Relaxed surfaces of LuZr2As3 (Fmmm)

Miller indices refer to the conventional cell with roughly a = 5.5 Å, b = 16.6 Å, c = 38.7 Å. A slab's termination, or an adsorbate's site, needn't be the most stable one. Unless it was free, the lattice is the bulk crystal's, which may come from another functional.

A (001) slab (21 As, 7 Lu and 14 Zr atoms), relaxed in r2SCAN with the first 18 atoms held:
42
Lattice="5.5186 0 0 2.7593 8.2815 0 0 0 31.8725" pbc="T T F"
Zr 2.759 2.778 13.045
Zr 5.519 5.503 13.045
Zr 0 0 13.077
As 2.759 0 13.104
As 5.519 2.753 13.104
As 2.759 5.529 13.104
As 2.759 2.761 15.85
As 5.519 5.52 15.85
As 0 0 15.864
Lu 2.759 0 15.887
Lu 5.519 2.762 15.891
Lu 2.759 5.52 15.891
Lu 0 0 18.704
As 2.759 0 18.727
Lu 2.759 2.762 18.699
As 5.519 2.761 18.74
As 2.759 5.52 18.74
Lu 5.519 5.52 18.699
As 2.759 0 7.483
As 5.519 2.801 7.486
As 2.759 5.48 7.486
Lu 0 0 7.709
Zr 2.759 2.752 7.849
Zr 5.519 5.53 7.849
As 0 0 10.385
Zr 2.759 0 10.37
As 2.759 2.746 10.4
Zr 5.519 2.792 10.361
Zr 2.759 5.49 10.361
As 5.519 5.536 10.4
As 2.759 2.758 21.45
As 5.519 5.524 21.45
As 0 0 21.455
Zr 2.759 0 21.543
Zr 5.519 2.766 21.552
Zr 2.759 5.516 21.552
Zr 0 0 24.032
Zr 2.759 2.762 24.03
Zr 5.519 5.52 24.03
As 2.759 0 24.38
As 5.519 2.76 24.388
As 2.759 5.522 24.388

A (001) slab with H added as an adsorbate (21 As, 1 H, 7 Lu and 14 Zr atoms), relaxed in r2SCAN with the first 30 atoms held:
43
Lattice="5.5186 0 0 2.7593 8.2815 0 0 0 31.8725" pbc="T T F"
As 2.759 0 6.233
As 5.519 2.801 6.236
As 2.759 5.48 6.236
Lu 0 0 6.459
Zr 2.759 2.752 6.599
Zr 5.519 5.53 6.599
As 0 0 9.135
Zr 2.759 0 9.12
Zr 5.519 2.792 9.111
Zr 2.759 5.49 9.111
As 2.759 2.746 9.15
As 5.519 5.536 9.15
Zr 0 0 11.827
Zr 2.759 2.778 11.795
Zr 5.519 5.503 11.795
As 2.759 0 11.854
As 5.519 2.753 11.854
As 2.759 5.529 11.854
As 0 0 14.614
Lu 2.759 0 14.637
As 2.759 2.761 14.6
Lu 5.519 2.762 14.641
Lu 2.759 5.52 14.641
As 5.519 5.52 14.6
Lu 2.759 2.762 17.449
Lu 5.519 5.52 17.449
Lu 0 0 17.454
As 2.759 0 17.477
As 5.519 2.761 17.49
As 2.759 5.52 17.49
As 2.76 2.761 20.219
As 5.52 5.532 20.206
As 2.759 8.274 20.21
Zr 2.759 0.04 20.297
Zr 5.519 2.763 20.301
Zr 2.761 5.482 20.303
Zr 5.517 0.006 22.787
Zr 5.523 5.517 22.785
Zr 2.761 2.761 22.961
As 5.52 2.761 23.119
As 2.764 5.546 23.133
As 5.517 8.259 23.13
H 2.769 2.757 24.83

A (001) slab with H added as an adsorbate (21 As, 1 H, 7 Lu and 14 Zr atoms), relaxed in r2SCAN with the first 30 atoms held:
43
Lattice="5.5186 0 0 2.7593 8.2815 0 0 0 31.8725" pbc="T T F"
As 2.759 0 6.242
As 5.519 2.76 6.234
As 2.759 5.522 6.234
Zr 0 0 6.59
Zr 2.759 2.762 6.592
Zr 5.519 5.52 6.592
Zr 2.759 0 9.079
Zr 5.519 2.766 9.07
Zr 2.759 5.516 9.07
As 0 0 9.168
As 2.759 2.758 9.173
As 5.519 5.524 9.173
Lu 0 0 11.919
As 2.759 0 11.896
Lu 2.759 2.762 11.923
As 5.519 2.761 11.882
As 2.759 5.52 11.882
Lu 5.519 5.52 11.923
Lu 2.759 0 14.736
Lu 5.519 2.762 14.731
Lu 2.759 5.52 14.731
As 0 0 14.759
As 2.759 2.761 14.773
As 5.519 5.52 14.773
Zr 0 0 17.545
As 2.759 0 17.518
As 5.519 2.753 17.519
As 2.759 5.529 17.519
Zr 2.759 2.778 17.577
Zr 5.519 5.503 17.577
As 5.519 5.537 20.232
Zr 2.758 0.049 20.251
As 2.759 2.754 20.253
Zr 5.517 2.765 20.272
Zr 2.76 5.456 20.264
As 2.758 8.265 20.251
Zr 5.517 5.523 22.789
Lu 5.518 0.001 22.939
Zr 2.758 2.743 22.98
As 5.518 2.802 23.111
As 2.759 5.498 23.109
As 5.517 8.256 23.126
H 2.762 2.821 24.848
